Relaxed surfaces of Sr2RuO4 (I4/mmm)

Miller indices refer to the conventional cell with roughly a = 3.8 Å, c = 12.7 Å. A slab's termination, or an adsorbate's site, needn't be the most stable one. Unless it was free, the lattice is the bulk crystal's, which may come from another functional.

A (001) slab (8 O, 2 Ru and 4 Sr atoms), relaxed in PBEsol:
14
Lattice="3.8295 0 0 0 3.8295 0 0 0 25.8711" pbc="T T F"
O 0 0 7.702
Sr 1.915 1.915 7.92
Ru 0 0 9.747
O 1.915 0 9.746
O 0 1.915 9.746
Sr 1.915 1.915 11.638
O 0 0 11.828
O 1.915 1.915 14.043
Sr 0 0 14.233
O 1.915 0 16.125
O 0 1.915 16.125
Ru 1.915 1.915 16.124
Sr 0 0 17.951
O 1.915 1.915 18.169

A (211) slab (56 O, 14 Ru and 28 Sr atoms), relaxed in PBEsol:
98
Lattice="8.5631 0 0 -3.4253 12.8014 0 0 0 27.2806" pbc="T T F"
O -1.95 12.763 7.704
Sr -0.017 4.376 8.182
Sr 2.647 10.847 8.204
O 0.809 12.664 8.538
O 0.152 2.115 8.628
O 6.496 6.298 8.6
O 2.692 8.473 8.56
Ru -0.004 0.126 8.662
O 4.942 10.822 8.837
O 2.326 4.558 8.932
Ru 2.338 6.592 8.851
O 0.533 6.67 8.887
Sr 2.607 1.938 9.125
Sr 5.187 8.439 9.211
O 6.818 0.243 9.384
Sr -0.944 11.111 9.574
Sr 5.133 4.634 9.776
O 4.989 2.278 10.044
O -1.004 8.718 10.026
O 3.712 6.578 10.087
Ru -0.925 6.689 10.088
Ru 5.114 0.262 10.157
O -0.864 4.597 10.419
O -2.656 12.625 10.382
O 1.753 11.012 10.482
Sr 7.662 2.198 10.906
Sr 1.611 8.682 10.911
O 3.383 0.302 11.043
O 6.092 6.714 11.272
Sr 1.692 4.842 11.411
Sr 4.206 11.275 11.447
O 1.671 2.466 11.609
O 4.292 8.879 11.661
O 0.077 6.873 11.792
Ru 4.275 6.844 11.898
Ru 1.691 0.454 11.959
O 5.985 0.509 11.986
O 4.267 4.789 12.167
O -1.658 11.225 12.327
Sr 4.28 2.389 12.54
Sr -1.74 8.83 12.543
O 2.544 6.961 12.71
O -0.001 0.585 12.861
Sr 6.857 5.154 13.043
Sr 0.829 11.575 13.021
O 0.868 9.14 13.333
O 6.869 2.752 13.433
O 2.665 0.767 13.609
Ru 0.853 7.078 13.556
Ru 6.854 0.697 13.725
O 5.042 7.009 13.671
O 0.837 5.023 13.848
O 3.414 11.437 13.948
Sr 0.85 2.621 14.238
Sr 3.452 9.002 14.259
O -0.855 7.19 14.419
O 5.163 0.814 14.571
Sr 3.427 5.386 14.741
Sr -2.542 11.747 14.738
O 5.939 9.352 14.953
O 3.44 2.986 15.113
O 1.721 7.266 15.295
Ru 6.015 7.322 15.322
Ru 3.431 0.931 15.383
O 7.63 0.903 15.489
O -0.01 11.698 15.62
O 6.036 5.309 15.671
Sr 0.075 9.302 15.833
Sr 6.015 2.933 15.869
O 1.615 1.061 16.009
O 4.323 7.473 16.237
Sr 0.045 5.578 16.374
Sr 2.67 11.895 16.37
O 2.529 9.565 16.799
O 0.007 3.178 16.862
O -1.626 7.952 16.899
Ru 2.593 7.513 17.123
Ru 0.069 1.087 17.192
O 3.995 1.198 17.193
O 2.718 5.497 17.237
O 5.286 11.858 17.255
Sr 2.574 3.141 17.505
Sr 5.226 9.466 17.706
O 0.889 7.532 17.897
Sr -0.905 12.137 18.069
Sr 5.1 5.837 18.155
O 5.381 3.217 18.349
O 7.173 1.105 18.393
Ru 5.369 1.184 18.43
O -0.661 9.755 18.443
Ru -0.853 7.649 18.619
O 1.21 1.477 18.681
O -1.008 5.66 18.652
O 3.472 7.912 18.742
O 1.589 12.103 18.721
Sr -0.84 3.4 19.098
Sr 1.635 9.73 19.077
O 6.231 7.814 19.576

A (110) slab (32 O, 8 Ru and 16 Sr atoms), relaxed in PBEsol:
56
Lattice="6.897 0 0 -2.6443 9.9618 0 0 0 26.2316" pbc="T T F"
O 0.44 1.033 7.966
O 2.567 6.014 7.966
Sr 5.136 0.774 9.118
O 2.912 1.686 9.122
Ru 1.014 2.377 9.071
O -0.799 3.269 9.123
Sr 3.901 4.245 9.118
Sr 0.366 5.755 9.118
O 5.039 6.667 9.122
Ru 3.14 7.358 9.071
O 1.327 8.25 9.123
Sr -0.87 9.226 9.118
O 1.658 3.887 10.192
O 3.785 8.868 10.192
O 0.645 1.509 10.729
O 2.771 6.49 10.729
O 5.005 0.807 11.715
O 4.016 4.173 11.715
Ru 2.122 4.974 11.717
O 0.234 5.788 11.715
O -0.754 9.154 11.715
Ru 4.249 9.955 11.717
Sr 2.801 1.789 11.799
Sr -0.647 3.261 11.798
Sr 4.928 6.77 11.799
Sr 1.48 8.241 11.798
O 1.531 3.589 12.953
O 3.657 8.57 12.953
O 0.468 1.099 13.278
O 2.594 6.079 13.278
Sr 5.187 0.77 14.433
Sr 3.864 4.279 14.433
Sr 0.417 5.751 14.433
Sr -0.906 9.26 14.433
O 2.953 1.682 14.516
Ru 1.059 2.484 14.515
O -0.829 3.298 14.517
O 5.08 6.663 14.516
Ru 3.186 7.464 14.515
O 1.298 8.279 14.517
O 1.708 4 15.502
O 3.834 8.981 15.502
O 0.595 1.397 16.039
O 2.721 6.378 16.039
O 5.035 0.779 17.109
Sr 2.838 1.754 17.114
Sr -0.698 3.264 17.114
O 3.975 4.176 17.11
O 0.264 5.76 17.109
Sr 4.964 6.735 17.114
Sr 1.429 8.245 17.114
O -0.795 9.157 17.11
Ru 2.077 4.868 17.16
Ru 4.203 9.848 17.16
O 1.503 3.524 18.266
O 3.63 8.505 18.266

A (100) slab (24 O, 6 Ru and 12 Sr atoms), relaxed in PBEsol:
42
Lattice="3.8295 0 0 0 12.6863 0 0 0 24.9739" pbc="T T F"
O 1.915 6.343 7.523
O 1.915 0 7.609
Ru 0 0 7.795
Sr 0 4.441 7.831
Sr 0 8.245 7.831
O 0 2.04 7.894
O 0 10.647 7.894
Sr 1.915 1.851 9.549
O 1.915 4.281 9.487
O 0 6.343 9.539
Ru 1.915 6.343 9.498
O 1.915 8.406 9.487
Sr 1.915 10.835 9.549
O 0 0 9.665
Sr 0 4.473 11.543
O 1.915 6.343 11.473
Sr 0 8.213 11.543
Ru 0 0 11.603
O 1.915 0 11.559
O 0 2.062 11.613
O 0 10.625 11.613
Sr 1.915 1.87 13.431
O 1.915 4.281 13.361
O 0 6.343 13.415
Ru 1.915 6.343 13.371
O 1.915 8.405 13.361
Sr 1.915 10.816 13.431
O 0 0 13.501
O 1.915 6.343 15.309
O 1.915 0 15.435
Sr 0 4.492 15.425
Sr 0 8.194 15.425
Ru 0 0 15.476
O 0 2.063 15.486
O 0 10.624 15.486
Sr 1.915 1.902 17.143
O 1.915 4.304 17.08
O 1.915 8.383 17.08
Sr 1.915 10.785 17.143
Ru 1.915 6.343 17.179
O 0 6.343 17.365
O 0 0 17.45

A (211) slab (28 O, 7 Ru and 14 Sr atoms), relaxed in PBEsol with the first 19 atoms held:
49
Lattice="6.897 0 0 -3.1895 7.947 0 0 0 27.0304" pbc="T T F"
Sr -1.469 7.715 11.345
O 3.936 0.657 11.667
Ru 5.834 1.419 11.943
O 4.239 5.392 11.943
O 0.835 2.181 12.219
Sr 3.051 3.07 12.541
O 3.176 7.734 12.792
Sr -0.406 4.45 13.042
O 1.809 5.34 13.364
O 5.302 2.128 13.64
Ru 3.707 6.102 13.64
O -1.291 6.863 13.916
Sr 0.924 7.753 14.239
O 4.239 4.469 14.489
Sr 0.657 1.186 14.739
O 2.872 2.076 15.061
Ru 4.771 2.837 15.338
O 3.176 6.811 15.338
O -0.228 3.599 15.614
O -0.504 1.335 7.584
Sr -0.443 6.386 8.198
O -1.457 3.968 8.548
O 1.681 7.291 8.61
Ru 3.569 7.906 8.612
O 1.901 0.598 8.832
Sr 4.099 1.706 9.1
O 4.137 6.254 9.361
Sr 0.671 2.953 9.59
O 2.907 3.798 10.047
Ru 4.753 4.653 10.155
O -0.235 0.806 10.301
O -0.25 5.467 10.467
Sr 1.987 6.266 10.863
O 5.344 3.061 11.08
Sr 1.974 4.507 15.822
O 5.296 1.122 16.027
Sr -1.459 5.955 16.329
O 0.749 6.765 16.831
O 4.29 3.27 17.146
Ru 2.661 7.593 17.139
O 0.812 0.475 17.203
Sr 3.056 1.223 17.491
Sr -0.334 2.576 18.019
O 1.884 3.809 18.288
O 3.199 6.241 18.338
Ru 3.79 4.54 18.395
O 5.085 0.546 18.676
O -1.211 4.885 18.694
Sr 0.875 5.914 19.07

A (111) slab (64 O, 16 Ru and 32 Sr atoms), relaxed in PBEsol with the first 42 atoms held:
112
Lattice="10.8316 0 0 -2.7079 12.9721 0 0 0 25.993" pbc="T T F"
O 0 3.62 11.242
O 5.416 3.62 11.242
Sr 2.708 3.809 11.282
Sr 8.124 3.809 11.282
Ru 0 5.638 11.672
Ru 5.416 5.638 11.672
O -1.354 12.124 11.672
O 1.354 12.124 11.672
O 4.062 12.124 11.672
O 6.77 12.124 11.672
Sr 2.708 7.467 12.063
Sr 8.124 7.467 12.063
O 0 7.657 12.103
O 5.416 7.657 12.103
O 2.708 9.823 12.566
O 8.124 9.823 12.566
Sr 0 10.012 12.606
Sr 5.416 10.012 12.606
O 1.354 5.355 12.996
O 4.062 5.355 12.996
O 6.77 5.355 12.996
O 9.478 5.355 12.996
Ru 2.708 11.842 12.996
Ru 8.124 11.842 12.996
Sr 2.708 0.699 13.387
Sr 8.124 0.699 13.387
O 0 0.888 13.427
O 5.416 0.888 13.427
O 2.708 3.054 13.89
O 8.124 3.054 13.89
Sr 0 3.244 13.93
Sr 5.416 3.244 13.93
Ru 2.708 5.073 14.321
Ru 8.124 5.073 14.321
O -1.354 11.559 14.321
O 1.354 11.559 14.321
O 4.062 11.559 14.321
O 6.77 11.559 14.321
Sr 0 6.902 14.711
Sr 5.416 6.902 14.711
O 2.708 7.091 14.751
O 8.124 7.091 14.751
O 0.552 2.068 7.449
O 1.075 6.381 7.939
O 6.662 6.494 7.879
Ru 0.012 0.523 8.147
Sr 3.093 1.777 8.172
Sr 7.635 1.757 8.193
O 5.4 2.228 8.377
O 8.157 4.191 8.632
O 2.719 4.241 8.687
Sr 0.071 4.259 8.66
Sr 5.408 4.471 8.739
O -1.332 12.372 8.797
Ru 2.553 6.225 9.022
Ru 8.052 6.171 9.001
O 1.284 12.594 9.035
O 4.065 12.58 9.034
O 6.785 12.576 8.976
O 2.678 8.162 9.433
Sr -0.013 8.046 9.492
Sr 5.47 8.057 9.502
O 8.16 8.151 9.536
Sr 2.69 10.64 9.892
Sr 8.136 10.516 10.005
O -0.007 10.318 10.104
O 5.425 10.332 10.068
O -1.212 5.905 10.202
O 4.174 6.015 10.239
Ru -0.034 12.34 10.279
Ru 5.419 12.355 10.268
O 2.621 1.428 10.622
O 8.128 1.435 10.63
O 1.602 5.857 10.604
O 6.998 5.892 10.554
Sr 5.396 1.182 10.661
Sr -0.016 1.263 10.989
Sr 2.692 9.449 15.005
Sr 8.103 9.529 15.332
O 9.706 4.813 15.438
O 4.311 4.863 15.388
O 0.006 9.274 15.36
O 5.329 9.285 15.374
Ru 0.003 11.325 15.724
Ru 5.381 11.346 15.715
O 6.882 4.698 15.758
O 1.498 4.801 15.789
O 2.713 0.372 15.925
O 8.115 0.4 15.888
Sr 5.413 0.196 15.998
Sr -0.003 0.073 16.087
O 0.036 2.553 16.474
O 5.367 2.554 16.526
Sr 2.669 2.657 16.505
Sr 8.217 2.659 16.484
Ru -0.072 4.536 16.995
Ru 5.262 4.492 16.967
O -1.351 11.097 16.957
O 1.368 11.105 17.018
O 6.697 11.095 16.958
O 4.079 11.315 17.193
Sr 8.118 6.242 17.254
Sr 2.778 6.451 17.332
O 5.428 6.472 17.311
O 0.037 6.521 17.354
O 8.109 8.484 17.616
Sr 5.802 8.935 17.822
Sr -0.487 8.952 17.798
Ru 2.72 10.187 17.847
O 3.781 4.324 18.044
O 9.374 4.227 18.125
O 3.26 8.643 18.545

A (310) slab (36 O, 9 Ru and 18 Sr atoms), relaxed in PBEsol with the first 28 atoms held:
63
Lattice="8.7692 0 0 0.4073 8.7597 0 0 0 25.6936" pbc="T T F"
Sr 2.189 0.415 10.728
O 3.931 2.079 10.728
Ru 5.424 3.504 10.728
O 6.917 4.929 10.728
Sr 8.66 6.592 10.728
O 6.679 2.19 11.333
O 2.498 6.57 11.333
Ru 7.933 0.876 11.939
O 0.657 2.301 11.939
Sr 2.399 3.964 11.939
Sr 5.105 6.547 11.939
O 6.847 8.211 11.939
O 5.006 3.942 12.544
O 0.825 8.322 12.544
Sr 4.908 1.337 13.15
Sr 7.614 3.919 13.15
O 0.587 5.583 13.15
Ru 2.08 7.008 13.15
O 3.573 8.433 13.15
O 7.515 1.314 13.755
O 3.334 5.694 13.755
Sr 1.353 1.291 14.361
O 3.095 2.955 14.361
Ru 4.588 4.38 14.361
O 6.081 5.805 14.361
Sr 7.824 7.468 14.361
O 5.843 3.066 14.966
O 1.662 7.446 14.966
O 7.632 1.191 7.761
O 3.502 5.518 7.81
Ru 0.418 8.749 8.411
O 1.429 1.459 8.538
Sr 3.131 3.153 8.491
Sr 5.882 5.779 8.491
O 7.653 7.401 8.538
O 1.683 7.424 8.829
O 5.753 3.16 8.884
Ru 2.894 6.155 9.427
Sr 5.786 0.464 9.477
Sr 8.444 3.002 9.477
O 1.485 4.653 9.598
O 4.459 7.493 9.598
O 8.468 0.316 10.195
O 4.132 4.858 10.261
Sr 1.496 4.909 15.497
Sr 4.203 7.494 15.497
O 5.571 0.347 15.651
Ru 7.071 1.779 15.662
O 8.571 3.211 15.651
O 8.298 0.493 16.326
O 4.313 4.668 16.254
O 2.221 0.689 16.722
Sr 4.048 2.253 16.694
Sr 6.738 4.821 16.694
O 8.385 6.573 16.722
Ru 1.215 7.914 16.855
O 6.626 2.245 17.521
Sr 0.617 2.283 17.738
O 2.332 3.924 17.737
Ru 3.488 5.533 17.717
O 5.149 6.612 17.737
Sr 6.867 8.25 17.738
O 2.253 6.826 17.92

A (213) slab (56 O, 14 Ru and 28 Sr atoms), relaxed in PBEsol:
98
Lattice="8.5631 0 0 -1.7126 13.6872 0 0 0 26.5495" pbc="T T F"
O 5.866 7.065 7.83
O 5.464 2.258 7.927
O 7.086 11.435 8.08
Sr 7.208 9.218 8.305
Sr 0.607 12.256 8.411
O 0.122 7.256 8.542
O 0.546 0.703 8.581
Sr 7.732 2.592 8.73
Sr 1.75 5.517 8.655
Ru 4.926 0.756 8.799
O 3.125 0.967 8.814
Ru 4.41 7.344 8.81
O 4.066 5.564 9.348
O 3.193 12.571 9.319
O 1.518 3.297 9.393
O 0.938 9.987 9.359
O 2.674 7.805 9.476
Sr 6.053 12.669 9.715
O 5.14 8.756 9.83
Ru 1.665 1.295 9.97
O 6.309 1.002 10.058
Sr 6.952 6.129 10.095
Ru 0.922 8.119 10.067
Sr 4.254 3.392 10.199
Sr 3.247 10.301 10.3
O 6.843 3.788 10.738
O 0.069 13.06 10.717
O -0.867 8.472 10.776
O 0.869 6.198 10.932
O 0.1 1.629 11.087
O 6.02 10.823 11.226
O 2.653 1.911 11.543
Ru 5.972 8.861 11.599
Ru 6.857 1.886 11.681
Sr 3.397 6.767 11.74
Sr -0.077 10.803 11.73
Sr 2.57 13.563 11.698
Sr 0.839 3.927 11.816
O 1.663 8.835 11.777
O 5.922 6.824 12.227
O 5.117 2.274 12.357
O 3.414 4.48 12.466
O 4.268 9.112 12.491
O 6.809 0.106 12.624
O 2.58 11.352 12.569
Sr 0.834 0.469 13.138
Ru 3.42 2.545 13.183
O 7.627 2.826 13.243
Sr 0.034 7.376 13.178
O 6.93 9.161 13.307
Sr 5.96 4.611 13.371
Ru 2.574 9.442 13.367
Sr 5.16 11.518 13.411
O -0.815 11.88 13.926
O 3.414 0.634 13.98
O 1.726 2.875 14.059
O 2.58 7.507 14.083
O 0.877 9.713 14.193
O 0.072 5.163 14.323
Sr 5.155 8.06 14.734
Sr 6.072 1.184 14.819
O 4.331 3.152 14.772
Sr 2.597 5.22 14.81
Ru -0.863 10.101 14.868
Sr 1.711 12.11 14.852
Ru 0.022 3.126 14.95
O 3.341 10.076 15.006
O -0.026 1.164 15.324
O 5.894 10.358 15.463
O 5.125 5.789 15.617
O 6.861 3.515 15.774
O -0.849 8.199 15.811
O 4.213 12.614 15.833
Sr 2.747 1.685 16.249
Sr 1.74 8.594 16.351
Ru 5.072 3.868 16.483
Sr 7.606 5.857 16.454
O -0.315 10.985 16.492
Ru 4.329 10.691 16.58
O 0.854 3.231 16.72
Sr 6.791 13.005 16.835
O 3.32 4.182 17.074
O 5.056 2 17.19
O 1.928 6.423 17.202
O 4.477 8.689 17.157
O 1.089 13.103 17.231
Ru 1.584 4.643 17.74
O 2.869 11.02 17.735
Sr 6.825 9.395 17.819
Ru 1.068 11.23 17.751
Sr 4.244 6.469 17.895
O 5.872 4.731 18.007
O 5.448 11.284 17.969
Sr 3.674 13.418 18.139
Sr 7.349 2.769 18.244
O 7.471 0.551 18.47
O 0.53 9.728 18.622
O 0.128 4.922 18.72

A (310) slab (36 O, 9 Ru and 18 Sr atoms), relaxed in PBEsol with the first 23 atoms held:
63
Lattice="8.7692 0 0 0.4073 8.7597 0 0 0 26.2991" pbc="T T F"
O 6.679 2.19 11.333
O 2.498 6.57 11.333
Ru 7.933 0.876 11.939
O 0.657 2.301 11.939
Sr 2.399 3.964 11.939
Sr 5.105 6.547 11.939
O 6.847 8.211 11.939
O 5.006 3.942 12.544
O 0.825 8.322 12.544
Sr 4.908 1.337 13.15
Sr 7.614 3.919 13.15
O 0.587 5.583 13.15
Ru 2.08 7.008 13.15
O 3.573 8.433 13.15
O 7.515 1.314 13.755
O 3.334 5.694 13.755
Sr 1.353 1.291 14.361
O 3.095 2.955 14.361
Ru 4.588 4.38 14.361
O 6.081 5.805 14.361
Sr 7.824 7.468 14.361
O 5.843 3.066 14.966
O 1.662 7.446 14.966
O 7.637 1.186 7.804
Ru 0.451 8.714 8.393
O 1.47 1.418 8.513
Sr 3.135 3.027 8.542
Sr 6.008 5.768 8.542
O 7.692 7.357 8.513
O 1.731 7.373 8.712
O 5.796 3.115 8.815
Ru 2.893 6.156 9.441
Sr 5.843 0.448 9.478
Sr 8.458 2.944 9.478
O 1.509 4.613 9.541
O 4.498 7.467 9.541
O 4.178 4.81 10.058
O 8.531 0.249 10.211
Sr 2.261 0.34 10.685
O 3.94 2.075 10.656
Ru 5.43 3.498 10.656
O 6.921 4.92 10.656
Sr 8.732 6.517 10.685
Sr 1.485 4.892 15.517
Sr 4.22 7.504 15.517
O 5.575 0.356 15.615
Ru 7.068 1.783 15.603
O 8.562 3.208 15.615
O 8.346 0.444 16.045
O 4.359 4.62 16.269
O 2.242 0.637 16.694
Sr 4.051 2.214 16.697
Sr 6.777 4.816 16.697
O 8.436 6.549 16.694
Ru 1.206 7.923 16.882
O 6.67 2.199 17.458
O 2.406 3.889 17.75
Ru 3.529 5.489 17.704
O 5.18 6.537 17.75
Sr 0.584 2.133 17.807
Sr 7.019 8.276 17.807
O 2.308 6.768 17.856
O 0.535 8.626 18.499

A (116) slab (56 O, 14 Ru and 28 Sr atoms), relaxed in PBEsol with the first 32 atoms held:
98
Lattice="10.3068 0 0 0 10.8316 0 0 0 27.0657" pbc="T T F"
O 4.971 1.354 11.866
O 4.971 4.062 11.866
O 4.971 6.77 11.866
O 4.971 9.478 11.866
Sr 7.189 2.708 12.507
Sr 7.189 8.124 12.507
O 0.499 0 12.739
O 7.308 0 12.66
Ru 3.904 2.708 12.7
O 0.499 5.416 12.739
O 7.308 5.416 12.66
Ru 3.904 8.124 12.7
Sr 0.618 2.708 12.892
Sr 0.618 8.124 12.892
O 2.837 1.354 13.533
O 2.837 4.062 13.533
O 2.837 6.77 13.533
O 2.837 9.478 13.533
Sr 5.055 0 14.174
Sr 5.055 5.416 14.174
O 5.174 2.708 14.326
O 5.174 8.124 14.326
Ru 1.769 0 14.366
O 8.672 2.708 14.406
Ru 1.769 5.416 14.366
O 8.672 8.124 14.406
Sr 8.791 0 14.559
Sr 8.791 5.416 14.559
O 0.702 1.354 15.199
O 0.702 4.062 15.199
O 0.702 6.77 15.199
O 0.702 9.478 15.199
O 6.673 2.67 7.92
O 6.728 8.165 7.907
Sr 7.069 5.393 8.022
Sr 6.843 10.817 7.985
O 9.085 1.387 8.056
Ru 0.059 0.033 8.308
O 9.112 6.76 8.447
O 9.148 9.502 8.38
O 9.098 4.014 8.487
O 1.674 0.624 8.757
Ru 8.143 2.646 9.233
Sr 0.97 3.104 9.192
Sr 0.962 7.628 9.194
Ru 8.178 8.134 9.246
O 4.901 5.411 9.408
O 4.829 10.812 9.415
Sr 4.936 2.753 9.603
O 1.197 5.405 9.646
Sr 4.975 8.082 9.612
O 7.153 1.281 10.185
O 7.155 6.791 10.247
O 7.132 9.468 10.249
O 7.139 4.003 10.284
Sr 9.305 5.392 10.764
O 9.527 2.595 10.856
O 9.537 8.14 10.867
Sr 2.814 0.045 11.02
O 2.649 2.707 11.029
Ru 6.05 5.411 11.047
O 2.65 8.146 10.991
Ru 6.053 10.828 11.034
Sr 9.207 10.81 11.025
Sr 2.804 5.41 11.266
Sr 2.869 2.714 15.8
Ru 9.93 2.713 16.019
O 3.024 5.417 16.036
Sr 2.86 8.079 16.046
Sr 6.773 8.146 16.041
Ru 9.927 8.127 16.031
O 3.023 10.809 16.075
O 6.453 5.529 16.21
O 6.443 10.815 16.199
Sr 6.675 2.732 16.302
O 8.825 1.333 16.819
O 8.841 4.12 16.781
O 8.848 9.487 16.816
O 8.827 6.843 16.881
O 4.476 2.719 17.419
Sr 0.699 0.042 17.454
Sr 0.737 5.371 17.463
O 0.772 2.712 17.658
O 0.844 8.143 17.651
Ru 7.837 5.478 17.833
Ru 7.802 10.821 17.82
Sr 4.711 0.496 17.871
Sr 4.704 5.019 17.873
O 3.999 7.499 18.309
O 6.868 1.364 18.619
O 6.882 4.11 18.579
O 6.832 9.454 18.685
Ru 5.614 8.091 18.758
Sr 8.911 2.73 19.043
O 6.895 6.736 19.009
O 9.307 5.454 19.146
Sr 9.137 8.138 19.081
O 9.253 10.791 19.159

A (301) slab (36 O, 9 Ru and 18 Sr atoms), relaxed in PBEsol with the first 23 atoms held:
63
Lattice="3.8295 0 0 -1.9148 19.1255 0 0 0 26.6437" pbc="T T F"
Sr 0 17.073 11.323
O 1.915 18.934 11.51
Sr 1.915 1.669 11.698
O 1.915 4.066 11.939
O 0 6.12 12.145
Ru 1.915 6.12 12.145
O 1.915 8.173 12.352
Sr 1.915 10.57 12.593
O 0 12.431 12.78
Sr 1.915 14.292 12.968
O 1.915 16.689 13.209
O 0 18.742 13.415
Ru 1.915 18.742 13.415
O 0 1.67 13.622
Sr 0 4.067 13.863
O 1.915 5.928 14.051
Sr 0 7.789 14.238
O 0 10.186 14.479
Ru 0 12.239 14.686
O 1.915 12.239 14.686
O 0 14.293 14.892
Sr 0 16.69 15.133
O 1.915 18.55 15.321
O 0 0.412 7.783
Sr 1.915 1.989 8.097
O 0 6.493 8.202
O 1.915 4.448 8.317
Ru 1.915 6.472 8.386
O 1.915 8.509 8.675
O 0 12.834 8.821
Sr 1.915 10.903 8.911
Sr 1.915 14.656 9.294
O 1.915 17.053 9.583
Ru 1.915 19.024 9.552
O 0 19.108 9.65
O 0 2.032 9.85
Sr 0 4.444 9.986
O 1.915 6.345 10.241
Sr 0 8.159 10.322
O 0 10.578 10.556
Ru 0 12.623 10.793
O 1.915 12.621 10.829
O 0 14.675 10.993
Sr 1.915 1.293 15.535
O 1.915 3.695 15.838
Ru 1.915 5.748 16.03
O 0 5.757 15.994
O 1.915 7.792 16.258
Sr 1.915 10.194 16.488
O 0 12.055 16.605
Sr 1.915 13.834 16.841
O 1.915 16.342 17.176
O 0 1.395 17.263
Ru 1.915 18.57 17.291
Sr 0 3.758 17.524
O 0 18.492 17.514
Sr 0 7.452 17.908
O 1.915 5.553 18.016
O 0 9.824 18.143
Ru 0 11.83 18.461
O 0 13.91 18.525
O 1.915 11.824 18.647
Sr 0 16.194 18.623

A (101) slab (32 O, 8 Ru and 16 Sr atoms), relaxed in PBEsol with the first 26 atoms held:
56
Lattice="6.897 0 0 2.1264 7.358 0 0 0 30.0646" pbc="T T F"
O 5.302 0.461 11.907
O 6.365 4.14 11.907
Sr 0.657 1.803 12.447
Sr 1.72 5.482 12.447
O 2.872 1.163 13.143
O 3.936 4.842 13.143
Ru 4.771 0.614 13.74
O 5.302 2.454 13.74
Ru 5.834 4.293 13.74
O 6.365 6.133 13.74
O 6.669 0.066 14.336
O 7.732 3.745 14.336
Sr 3.051 3.105 15.032
Sr 4.114 6.784 15.032
O 4.239 0.768 15.573
O 5.302 4.447 15.573
Sr 6.491 2.111 16.113
Sr 7.554 5.79 16.113
O 1.809 1.47 16.809
O 2.872 5.149 16.809
Ru 3.707 0.922 17.406
O 4.239 2.761 17.406
Ru 4.771 4.601 17.406
O 5.302 6.44 17.406
O 5.606 0.373 18.002
O 6.669 4.052 18.002
Sr 6.557 6.093 7.952
O 7.728 3.928 8.209
O 8.708 7.262 8.199
Sr 1.588 1.534 8.888
Sr 2.805 5.159 9.056
O 3.883 0.657 9.406
O 5.113 4.712 9.438
Ru 5.877 0.322 10.007
O 6.328 2.157 9.952
Ru 6.932 3.949 10.015
O 7.548 5.792 10.175
O 1.931 3.341 10.666
O 2.999 7.188 10.678
Sr 4.171 2.741 11.354
Sr 5.241 6.488 11.371
Sr 1.964 3.426 18.662
Sr 3.034 7.117 18.761
O 3.089 1.321 19.193
O 4.006 4.735 19.161
Sr 5.435 2.364 19.876
Sr 6.593 6.092 19.856
O 0.85 1.883 20.518
O 1.831 5.264 20.53
Ru 3.825 4.888 21.026
Ru 2.727 1.112 21.063
O 4.233 6.709 21.164
O 3.245 3.056 21.373
O 5.712 4.342 21.364
O 4.472 0.654 21.458
Sr 7.835 3.677 22.052
